Relaxed structures: R-3m CdCN2(01-12) on P42/mnm TiO2(110)

3 cells of CdCN2(01-12) on 3 of TiO2(110), with [20-2-1] along [1-10]; the film is strained by +4.2% and −1.2% in the plane and −1.1% along its normal. The learned potential PET-MAD placed the film on the substrate, for up to three pairs of terminations. DFT then relaxed up to 6 Å on each side of the interface, with the rest of the substrate held and the rest of the film rigid, and the same atoms of each slab alone.

The interface (21 C, 21 Cd, 42 N, 72 O and 36 Ti atoms), relaxed in r2SCAN+rVV10:
192
Lattice="0 6.4877 0 -8.8722 0 0 0 0 51.2" pbc="T T F"
O -8.862 6.484 6.694
O -5.905 6.484 6.694
O -2.947 6.484 6.694
Ti -7.375 0.003 7.756
Ti -4.418 0.003 7.756
Ti -1.461 0.003 7.756
O -7.389 2.026 7.822
O -4.431 2.026 7.822
O -1.474 2.026 7.822
O -7.388 4.46 7.827
O -4.43 4.46 7.827
O -1.473 4.46 7.827
Ti -8.869 3.245 8.149
Ti -5.911 3.245 8.149
Ti -2.954 3.245 8.149
O -5.915 0.003 9.232
O -2.957 0.003 9.232
O 0 0.003 9.232
O -5.915 3.242 9.946
O -2.957 3.242 9.946
O 0 3.242 9.946
Ti -8.861 6.487 11.084
Ti -5.903 6.487 11.084
Ti -2.946 6.487 11.084
O -7.394 1.298 11.193
O -4.436 1.298 11.193
O -1.479 1.298 11.193
O -7.394 5.187 11.193
O -4.437 5.187 11.193
O -1.48 5.187 11.193
Ti -7.394 3.243 11.305
Ti -4.437 3.243 11.305
Ti -1.479 3.243 11.305
O -5.915 3.244 12.481
O -2.957 3.244 12.481
O 0 3.244 12.481
O -5.915 0 13.185
O -2.957 0 13.185
O 0 0 13.185
Ti -7.394 0 14.454
Ti -4.436 0 14.454
Ti -1.479 0 14.454
O -7.394 1.974 14.454
O -4.436 1.974 14.454
O -1.479 1.974 14.454
Ti -5.915 3.244 14.454
Ti -2.957 3.244 14.454
Ti 0 3.244 14.454
O -7.394 4.514 14.454
O -4.436 4.514 14.454
O -1.479 4.514 14.454
O -5.915 0 15.724
O -2.957 0 15.724
O 0 0 15.724
O -5.915 3.244 16.428
O -2.957 3.244 16.428
O 0 3.244 16.428
Ti -5.915 0 17.698
Ti -2.957 0 17.698
Ti 0 0 17.698
O -7.394 1.27 17.698
O -4.436 1.27 17.698
O -1.479 1.27 17.698
Ti -7.394 3.244 17.698
Ti -4.436 3.244 17.698
Ti -1.479 3.244 17.698
O -7.394 5.218 17.698
O -4.436 5.218 17.698
O -1.479 5.218 17.698
O -5.915 3.244 18.968
O -2.957 3.244 18.968
O 0 3.244 18.968
O -5.915 0 19.672
O -2.957 0 19.672
O 0 0 19.672
Ti -7.395 6.483 20.77
O -4.434 1.958 20.945
O -7.392 4.531 20.938
O -4.434 4.524 20.947
O -1.477 4.529 20.94
Ti -4.362 0.002 20.958
O -7.397 1.958 20.951
O -1.471 1.959 20.951
Ti -5.913 3.248 20.987
Ti -2.956 3.241 21.025
Ti -0.001 3.236 20.991
Ti -1.548 6.477 20.971
O -8.869 6.477 22.221
O -5.919 6.48 22.202
O -2.956 6.484 22.229
O -5.896 3.244 22.887
O -2.937 3.243 22.925
O -0.017 3.282 22.904
Ti -5.911 0.011 23.973
Ti 0 6.476 23.999
O -7.372 1.214 24.316
O -1.471 1.224 24.34
O -4.465 1.253 24.339
Ti -1.432 3.243 24.302
Ti -7.349 3.254 24.263
Ti -4.418 3.262 24.317
O -7.394 5.264 24.327
O -4.442 5.281 24.37
O -1.436 5.256 24.412
Ti -2.964 0.027 24.564
O -8.829 3.093 25.428
O -5.914 3.311 25.362
O -2.928 3.291 25.468
N -3.032 0.116 26.57
C -2.441 0.983 27.264
Cd -2.484 4.26 27.516
Cd -8.271 2.309 27.561
Cd -5.421 0.017 27.686
N -0.273 4.514 27.683
C -8.455 5.505 27.719
N -7.727 0.026 27.818
N -5.911 2.219 27.784
N -1.89 1.81 27.945
C -5.326 3.273 27.852
N -4.727 4.36 27.992
N -8.283 2.363 29.933
N -2.33 4.496 29.907
N -5.25 0.169 30.003
Cd -7.617 0.12 30.305
Cd -1.7 2.221 30.316
C -1.696 5.453 30.338
C -4.636 1.153 30.398
C -7.651 3.331 30.35
Cd -4.636 4.414 30.369
N -4.015 2.138 30.79
N -7.013 4.301 30.755
N -1.068 6.423 30.769
N -7.407 0.315 32.639
N -1.492 2.478 32.639
N -4.449 4.64 32.639
Cd -0.903 0.209 33.111
C -6.819 1.288 33.113
Cd -3.86 2.371 33.111
C -0.904 3.45 33.113
Cd -6.818 4.534 33.111
C -3.862 5.613 33.113
N -3.273 0.097 33.584
N -6.23 2.26 33.584
N -0.315 4.422 33.584
N -0.677 0.425 35.431
N -3.634 2.588 35.431
N -6.592 4.751 35.431
Cd -3.046 0.319 35.903
C -0.089 1.398 35.904
Cd -6.003 2.482 35.903
C -3.047 3.561 35.904
Cd -0.088 4.644 35.903
C -6.004 5.723 35.904
N -5.415 0.207 36.375
N -8.373 2.37 36.375
N -2.458 4.533 36.375
N -2.819 0.536 38.222
N -5.777 2.698 38.222
N -8.734 4.861 38.222
Cd -5.188 0.429 38.694
C -2.232 1.509 38.696
Cd -8.146 2.592 38.694
C -5.189 3.671 38.696
Cd -2.231 4.755 38.694
C -8.147 5.834 38.696
N -7.558 0.318 39.167
N -1.643 2.48 39.167
N -4.6 4.643 39.167
N -5.026 0.669 41.026
N -7.984 2.832 41.026
N -2.069 4.994 41.026
C -4.402 1.649 41.422
C -7.36 3.812 41.422
C -1.445 5.974 41.422
Cd -7.356 0.57 41.498
Cd -1.442 2.732 41.498
Cd -4.399 4.895 41.498
N -0.822 0.464 41.82
N -3.779 2.626 41.82
N -6.737 4.789 41.82
N -7.267 0.72 43.909
N -1.353 2.883 43.909
N -4.31 5.045 43.909
Cd -0.731 0.573 44.156
C -6.606 1.72 44.236
Cd -3.688 2.735 44.156
C -0.691 3.883 44.236
Cd -6.645 4.898 44.156
C -3.648 6.045 44.236
N -2.997 0.539 44.539
N -5.954 2.702 44.539
N -0.039 4.864 44.539

The strained slab of R-3m CdCN2(01-12) alone (21 C, 21 Cd and 42 N atoms), relaxed in r2SCAN+rVV10:
84
Lattice="0 6.4877 0 -8.8722 0 0 0 0 30.72" pbc="T T F"
N -3.069 0.088 6.713
N -6.026 2.251 6.714
N -0.111 4.413 6.714
C -2.417 1.067 7.035
C -5.374 3.229 7.035
C -8.332 5.391 7.035
Cd -5.333 0.056 7.116
Cd -8.291 2.218 7.116
Cd -2.376 4.381 7.116
N -1.755 2.063 7.375
N -4.712 4.226 7.374
N -7.67 6.388 7.374
N -5.23 0.171 9.427
N -8.187 2.334 9.427
N -2.273 4.497 9.427
Cd -7.571 0.067 9.775
C -4.611 1.15 9.834
Cd -1.656 2.23 9.775
C -7.569 3.312 9.834
Cd -4.613 4.393 9.775
C -1.654 5.475 9.834
N -3.991 2.131 10.236
N -6.949 4.293 10.236
N -1.034 6.456 10.236
N -7.374 0.31 12.097
N -1.46 2.473 12.097
N -4.417 4.635 12.097
Cd -0.871 0.204 12.569
C -6.787 1.283 12.571
Cd -3.828 2.366 12.569
C -0.872 3.446 12.571
Cd -6.786 4.529 12.569
C -3.829 5.608 12.571
N -3.241 0.092 13.042
N -6.198 2.255 13.042
N -0.283 4.417 13.042
N -0.645 0.421 14.889
N -3.602 2.583 14.889
N -6.559 4.746 14.889
Cd -3.013 0.314 15.361
C -0.057 1.393 15.362
Cd -5.971 2.477 15.361
C -3.015 3.556 15.362
Cd -0.056 4.639 15.361
C -5.972 5.718 15.362
N -5.383 0.203 15.833
N -8.341 2.365 15.833
N -2.426 4.528 15.833
N -2.787 0.531 17.68
N -5.745 2.694 17.68
N -8.702 4.856 17.68
Cd -5.156 0.425 18.152
C -2.2 1.504 18.154
Cd -8.113 2.587 18.152
C -5.157 3.666 18.154
Cd -2.199 4.75 18.152
C -8.115 5.829 18.154
N -7.526 0.313 18.625
N -1.611 2.476 18.625
N -4.568 4.638 18.625
N -4.994 0.664 20.484
N -7.951 2.827 20.484
N -2.037 4.989 20.484
C -4.37 1.645 20.88
C -7.327 3.807 20.88
C -1.413 5.97 20.88
Cd -7.324 0.565 20.956
Cd -1.409 2.728 20.956
Cd -4.367 4.89 20.956
N -0.789 0.459 21.277
N -3.747 2.621 21.277
N -6.704 4.784 21.277
N -7.235 0.716 23.367
N -1.32 2.878 23.367
N -4.278 5.041 23.367
Cd -0.698 0.568 23.614
Cd -3.656 2.73 23.614
Cd -6.613 4.893 23.614
C -6.574 1.715 23.694
C -0.659 3.878 23.694
C -3.616 6.04 23.694
N -2.964 0.534 23.997
N -5.922 2.697 23.997
N -0.007 4.86 23.997
